Relaxed structures from a DFT study of a vacancy of Ga paired with O in place of N at the 180° domain wall on (21-30) in wurtzite GaN

They can include metastable forms and reference structures, such as a clean host or a free molecule. Learned potentials proposed many of the starting structures, and made any amorphous part.

The defect with the wall at one place (Ga107N107O, charge -2), relaxed in r2SCAN+rVV10:
215
Lattice="10.3488 0 0 0 8.4054 0 -0.0001 2.9988 28.1843" pbc="T T T"
N 2.785 0.244 0.394
N 7.959 0.244 0.394
Ga 4.761 0.262 0.397
Ga 9.935 0.263 0.398
N 0.197 2.034 0.747
Ga 2.173 2.014 0.745
N 5.37 2.034 0.746
Ga 7.347 2.014 0.744
N 2.777 5.657 1.443
N 7.951 5.657 1.443
Ga 4.757 5.663 1.454
Ga 9.931 5.664 1.454
Ga 2.148 7.444 1.749
Ga 7.322 7.444 1.749
N 0.208 7.454 1.764
N 5.382 7.454 1.764
N 2.789 2.652 2.458
Ga 4.732 2.651 2.451
N 7.963 2.652 2.457
Ga 9.906 2.651 2.45
N 0.202 4.444 2.805
Ga 2.146 4.449 2.797
N 5.376 4.444 2.806
Ga 7.32 4.449 2.797
N 2.781 8.052 3.489
Ga 4.728 8.056 3.5
N 7.955 8.052 3.489
Ga 9.903 8.056 3.499
Ga 2.143 1.446 3.845
N 5.368 1.45 3.839
Ga 7.317 1.446 3.845
N 0.194 1.45 3.837
N 2.779 5.047 4.531
Ga 4.727 5.048 4.543
N 7.953 5.047 4.531
Ga 9.901 5.048 4.542
N 0.192 6.85 4.873
N 5.366 6.85 4.875
Ga 2.142 6.85 4.881
Ga 7.316 6.85 4.881
N 2.777 2.048 5.569
Ga 4.727 2.047 5.579
N 7.951 2.047 5.569
Ga 9.901 2.048 5.576
N 0.19 3.848 5.915
Ga 2.139 3.849 5.927
N 5.364 3.848 5.917
Ga 7.314 3.849 5.927
N 2.776 7.449 6.606
Ga 4.725 7.449 6.621
N 7.95 7.449 6.606
Ga 9.9 7.449 6.618
N 0.189 0.845 6.945
Ga 2.138 0.845 6.967
N 5.362 0.845 6.952
Ga 7.311 0.845 6.967
N 2.775 4.448 7.647
N 7.949 4.448 7.647
Ga 4.724 4.447 7.665
Ga 9.899 4.448 7.663
N 0.188 6.249 7.989
Ga 2.137 6.25 8.01
N 5.362 6.249 7.993
Ga 7.311 6.249 8.009
N 2.776 1.444 8.684
Ga 4.725 1.444 8.704
N 7.947 1.445 8.683
Ga 9.896 1.445 8.691
N 0.188 3.243 9.025
N 5.362 3.245 9.031
Ga 2.137 3.245 9.05
Ga 7.311 3.245 9.052
Ga 4.725 6.849 9.749
N 7.95 6.848 9.723
Ga 9.9 6.849 9.745
N 2.774 6.85 9.726
N 5.366 8.65 10.069
Ga 7.316 8.649 10.098
N 0.183 8.655 10.053
Ga 2.13 8.651 10.093
N 2.778 3.847 10.759
Ga 4.728 3.842 10.79
N 7.95 3.844 10.764
Ga 9.898 3.836 10.786
N 0.185 5.633 11.097
Ga 2.131 5.646 11.134
N 5.366 5.643 11.108
Ga 7.316 5.648 11.136
Ga 4.727 9.249 11.83
N 7.965 9.246 11.805
N 2.774 9.255 11.8
Ga 9.896 9.275 11.814
N 0.195 2.643 12.152
N 5.37 2.644 12.15
Ga 7.319 2.643 12.183
Ga 2.14 2.651 12.175
N 2.774 6.236 12.844
N 7.962 6.256 12.838
Ga 4.724 6.249 12.864
Ga 9.892 6.237 12.861
O 0.302 7.966 12.918
Ga 2.179 8.042 13.213
N 5.348 8.041 13.175
Ga 7.329 8.059 13.252
N 2.797 3.248 13.874
Ga 4.73 3.246 13.92
Ga 9.906 3.231 13.948
N 7.956 3.266 13.879
N 5.38 5.049 14.226
N 0.193 5.082 14.214
Ga 2.127 5.026 14.259
Ga 7.323 5.048 14.258
N 2.796 8.639 14.918
N 7.88 8.639 14.91
Ga 4.756 8.662 14.958
Ga 2.077 2.007 15.228
Ga 7.419 1.983 15.243
N 0.198 2.131 15.26
N 5.363 2.052 15.251
N 2.8 5.657 15.935
N 7.936 5.646 15.961
Ga 4.761 5.694 15.952
Ga 9.928 5.711 15.962
Ga 2.083 7.426 16.27
N 5.372 7.446 16.312
Ga 7.42 7.469 16.261
N 0.207 7.369 16.391
Ga 0.237 2.641 17.051
N 2.25 2.632 17.101
N 7.407 2.636 17.093
Ga 5.441 2.659 17.073
Ga 2.839 4.403 17.412
N 4.827 4.431 17.441
Ga 8.027 4.402 17.431
N 9.976 4.409 17.465
Ga 0.252 8.041 18.114
N 2.265 8.073 18.147
Ga 5.447 8.056 18.125
N 7.421 8.05 18.146
Ga 2.882 9.842 18.429
Ga 8.065 9.832 18.423
N 9.992 9.843 18.479
N 4.829 9.852 18.463
Ga 0.284 5.06 19.118
N 2.232 5.056 19.15
Ga 5.463 5.052 19.129
N 7.401 5.05 19.163
N 4.821 6.842 19.509
Ga 8.057 6.846 19.478
N 9.99 6.84 19.544
Ga 2.873 6.857 19.462
Ga 0.294 10.455 20.17
N 2.242 10.458 20.202
Ga 5.472 10.456 20.173
N 7.417 10.452 20.195
N 4.824 3.849 20.541
Ga 8.06 3.844 20.517
N 10.005 3.85 20.548
Ga 2.873 3.85 20.513
N 2.243 7.449 21.24
Ga 5.467 7.45 21.216
N 7.412 7.45 21.241
Ga 0.294 7.451 21.228
Ga 2.877 9.252 21.555
N 4.828 9.251 21.581
Ga 8.056 9.251 21.555
N 10.005 9.253 21.59
Ga 0.292 4.449 22.254
Ga 5.467 4.447 22.251
N 7.415 4.449 22.274
N 2.242 4.452 22.274
N 4.829 6.247 22.623
Ga 8.056 6.249 22.602
N 10.003 6.247 22.636
Ga 2.879 6.251 22.601
Ga 0.292 9.853 23.301
N 2.243 9.852 23.318
Ga 5.466 9.851 23.296
N 7.416 9.851 23.316
Ga 2.882 3.248 23.634
Ga 8.057 3.248 23.636
N 4.83 3.248 23.659
N 10.004 3.249 23.664
Ga 0.294 6.851 24.342
Ga 5.468 6.85 24.336
N 2.243 6.847 24.356
N 7.416 6.847 24.356
Ga 2.882 8.646 24.679
N 4.83 8.649 24.702
Ga 8.057 8.646 24.679
N 10.004 8.65 24.706
Ga 0.292 3.848 25.384
Ga 5.466 3.847 25.381
N 2.236 3.853 25.386
N 7.41 3.853 25.387
Ga 2.881 5.645 25.73
N 4.824 5.644 25.735
Ga 8.056 5.645 25.73
N 9.998 5.644 25.741
N 2.232 9.248 26.43
N 7.406 9.248 26.429
Ga 0.292 9.258 26.432
Ga 5.466 9.258 26.43
Ga 2.858 11.039 26.726
N 4.838 11.044 26.748
Ga 8.033 11.039 26.726
N 10.013 11.045 26.751
Ga 0.269 6.283 27.439
N 2.246 6.262 27.448
Ga 5.443 6.282 27.436
N 7.419 6.262 27.447
Ga 2.855 8.034 27.782
Ga 8.029 8.034 27.782
N 4.831 8.052 27.798
N 10.006 8.053 27.8

The defect with the wall at one place (Ga107N107O, charge -2), relaxed in r2SCAN+rVV10:
215
Lattice="10.3488 0 0 0 8.4054 0 -0.0001 2.9988 28.1843" pbc="T T T"
N 2.784 0.244 0.394
N 7.958 0.245 0.395
Ga 4.76 0.262 0.397
Ga 9.934 0.263 0.399
N 0.196 2.034 0.746
Ga 2.172 2.014 0.744
N 5.369 2.034 0.745
Ga 7.346 2.015 0.744
N 2.776 5.657 1.443
N 7.951 5.658 1.443
Ga 4.757 5.663 1.453
Ga 9.931 5.664 1.454
Ga 2.148 7.444 1.749
Ga 7.322 7.444 1.75
N 0.208 7.454 1.764
N 5.382 7.454 1.763
N 2.789 2.652 2.457
Ga 4.732 2.651 2.451
N 7.963 2.652 2.456
Ga 9.906 2.651 2.45
N 0.202 4.444 2.805
Ga 2.146 4.45 2.797
N 5.376 4.444 2.805
Ga 7.32 4.45 2.798
N 2.782 8.053 3.49
Ga 4.729 8.056 3.5
N 7.956 8.053 3.489
Ga 9.904 8.056 3.5
Ga 2.144 1.446 3.845
Ga 7.318 1.446 3.844
N 0.195 1.45 3.836
N 5.369 1.45 3.838
N 2.78 5.048 4.531
Ga 4.728 5.048 4.543
N 7.955 5.048 4.531
Ga 9.903 5.049 4.542
N 0.193 6.85 4.873
Ga 2.144 6.851 4.882
N 5.367 6.85 4.875
Ga 7.318 6.851 4.881
N 2.78 2.048 5.569
Ga 4.729 2.047 5.579
N 7.953 2.048 5.568
Ga 9.903 2.048 5.575
N 0.192 3.848 5.915
Ga 2.141 3.849 5.927
N 5.367 3.848 5.917
Ga 7.316 3.849 5.928
N 2.779 7.45 6.607
Ga 4.728 7.449 6.621
N 7.953 7.449 6.606
Ga 9.903 7.449 6.619
N 0.192 0.845 6.944
Ga 2.141 0.846 6.967
N 5.365 0.845 6.951
Ga 7.314 0.846 6.967
N 2.779 4.449 7.647
N 7.953 4.448 7.647
Ga 4.727 4.448 7.665
Ga 9.902 4.448 7.664
N 0.192 6.249 7.99
Ga 2.141 6.25 8.011
N 5.365 6.249 7.994
Ga 7.315 6.249 8.01
N 2.78 1.446 8.684
Ga 4.729 1.445 8.703
N 7.951 1.446 8.682
Ga 9.9 1.446 8.691
N 0.192 3.244 9.026
N 5.366 3.245 9.031
Ga 2.141 3.246 9.052
Ga 7.315 3.246 9.054
N 7.955 6.848 9.723
Ga 9.905 6.848 9.747
N 2.779 6.85 9.727
Ga 4.729 6.849 9.75
Ga 7.32 8.649 10.096
N 0.188 8.654 10.051
Ga 2.134 8.651 10.092
N 5.37 8.65 10.067
N 2.783 3.849 10.762
Ga 4.733 3.844 10.79
N 7.956 3.845 10.764
Ga 9.904 3.838 10.787
N 0.19 5.634 11.1
Ga 2.136 5.648 11.137
N 5.372 5.644 11.111
Ga 7.322 5.649 11.138
Ga 4.731 9.25 11.825
N 7.971 9.246 11.802
N 2.779 9.256 11.797
Ga 9.901 9.273 11.81
N 5.379 2.642 12.148
N 0.201 2.639 12.152
Ga 7.33 2.643 12.186
Ga 2.147 2.651 12.181
N 2.779 6.243 12.848
N 7.968 6.26 12.84
Ga 4.731 6.249 12.87
Ga 9.901 6.235 12.87
O 0.306 7.968 12.919
N 5.353 8.044 13.169
Ga 2.182 8.053 13.216
Ga 7.334 8.065 13.249
N 2.806 3.245 13.876
Ga 9.917 3.224 13.943
Ga 4.74 3.251 13.908
N 7.96 3.259 13.885
Ga 2.133 5.026 14.25
N 0.197 5.078 14.22
N 5.38 5.054 14.236
Ga 7.33 5.048 14.251
N 2.801 8.649 14.92
N 7.857 8.656 14.909
Ga 4.766 8.65 14.951
Ga 2.096 2.029 15.287
Ga 7.364 1.995 15.277
N 5.376 2.06 15.275
N 0.252 2.159 15.281
N 2.797 5.634 15.965
N 7.967 5.632 15.976
Ga 4.727 5.665 15.992
Ga 9.918 5.673 16.003
Ga 7.424 7.468 16.249
Ga 2.071 7.433 16.252
N 5.364 7.429 16.302
N 0.191 7.361 16.375
Ga 9.938 2.619 16.941
N 7.943 2.649 17.001
N 2.801 2.663 16.997
Ga 4.76 2.685 16.977
Ga 2.126 4.419 17.308
Ga 7.355 4.421 17.322
N 5.376 4.452 17.347
N 0.163 4.407 17.378
Ga 0.242 8.036 18.099
N 7.409 8.037 18.137
N 2.252 8.067 18.135
Ga 5.441 8.058 18.108
Ga 2.854 9.819 18.462
N 4.84 9.835 18.481
Ga 8.032 9.806 18.462
N 9.993 9.814 18.498
Ga 0.25 5.065 19.168
N 2.239 5.062 19.175
Ga 5.438 5.063 19.17
N 7.415 5.052 19.186
N 4.812 6.85 19.505
Ga 8.051 6.839 19.473
N 9.979 6.845 19.544
Ga 2.866 6.851 19.451
Ga 0.286 10.45 20.161
N 2.232 10.463 20.2
Ga 5.466 10.454 20.166
N 7.406 10.453 20.202
N 4.816 3.842 20.544
Ga 8.054 3.842 20.513
Ga 2.869 3.855 20.505
N 9.993 3.838 20.555
Ga 0.29 7.455 21.227
N 2.238 7.453 21.235
Ga 5.461 7.455 21.215
N 7.406 7.452 21.24
Ga 8.053 9.248 21.561
Ga 2.873 9.252 21.557
N 4.822 9.255 21.583
N 10 9.255 21.593
Ga 0.289 4.447 22.259
N 2.237 4.449 22.274
Ga 5.464 4.447 22.255
N 7.411 4.446 22.275
N 4.824 6.248 22.619
Ga 8.05 6.248 22.598
N 9.999 6.246 22.633
Ga 2.873 6.251 22.595
Ga 0.288 9.853 23.302
N 2.239 9.854 23.317
Ga 5.462 9.851 23.297
N 7.412 9.852 23.318
Ga 2.878 3.25 23.635
Ga 8.053 3.248 23.637
N 4.826 3.248 23.66
N 10 3.249 23.666
Ga 0.29 6.85 24.34
Ga 5.464 6.85 24.333
N 2.239 6.847 24.353
N 7.412 6.846 24.354
Ga 2.879 8.646 24.678
N 4.827 8.649 24.702
Ga 8.054 8.645 24.679
N 10.001 8.649 24.707
Ga 0.289 3.848 25.386
Ga 5.464 3.847 25.382
N 2.233 3.853 25.387
N 7.407 3.853 25.388
Ga 2.878 5.646 25.728
N 4.821 5.644 25.734
Ga 8.053 5.646 25.729
N 9.995 5.644 25.74
N 2.229 9.248 26.429
N 7.403 9.248 26.429
Ga 0.289 9.258 26.432
Ga 5.464 9.257 26.43
Ga 2.856 11.039 26.726
N 4.836 11.044 26.748
Ga 8.03 11.038 26.727
N 10.011 11.044 26.751
Ga 0.267 6.283 27.439
N 2.244 6.262 27.447
Ga 5.441 6.282 27.435
N 7.417 6.262 27.447
Ga 2.853 8.034 27.782
Ga 8.028 8.034 27.783
N 4.83 8.052 27.798
N 10.004 8.052 27.8
